Relaxed structures from a DFT study of the gas-phase reaction HfI4 + SiH(OSiH3)3 → HfHI3 + SiI(OSiH3)3; second reactant: a molecular model of a hydride, surface modeled: silica

They can include metastable forms and fragments. Learned potentials proposed many of the starting structures.

The reactants' complex (10 H, 1 Hf, 4 I, 3 O and 4 Si atoms, singlet), relaxed in ωB97X-D3(BJ):
22
pbc="F F F"
Hf 2.167 1.52 0.961
I 0.936 0.843 3.27
I 1.389 3.017 -1.151
I 3.652 3.44 2.058
I 4.107 -0.18 0.317
Si -1.235 0.824 -2.912
H -1.324 2.247 -3.308
H 0.123 0.293 -3.187
H -2.24 0.027 -3.654
O -1.568 0.659 -1.308
Si -0.969 0.583 0.18
H -0.933 1.896 0.822
O -1.808 -0.482 1.039
Si -1.768 -1.645 2.205
H -0.438 -2.304 2.191
H -2.818 -2.637 1.872
H -2.036 -1.048 3.531
O 0.638 0.041 0.079
Si 0.995 -1.473 -0.611
H -0.328 -2.016 -1.004
H 1.618 -2.331 0.41
H 1.84 -1.273 -1.8
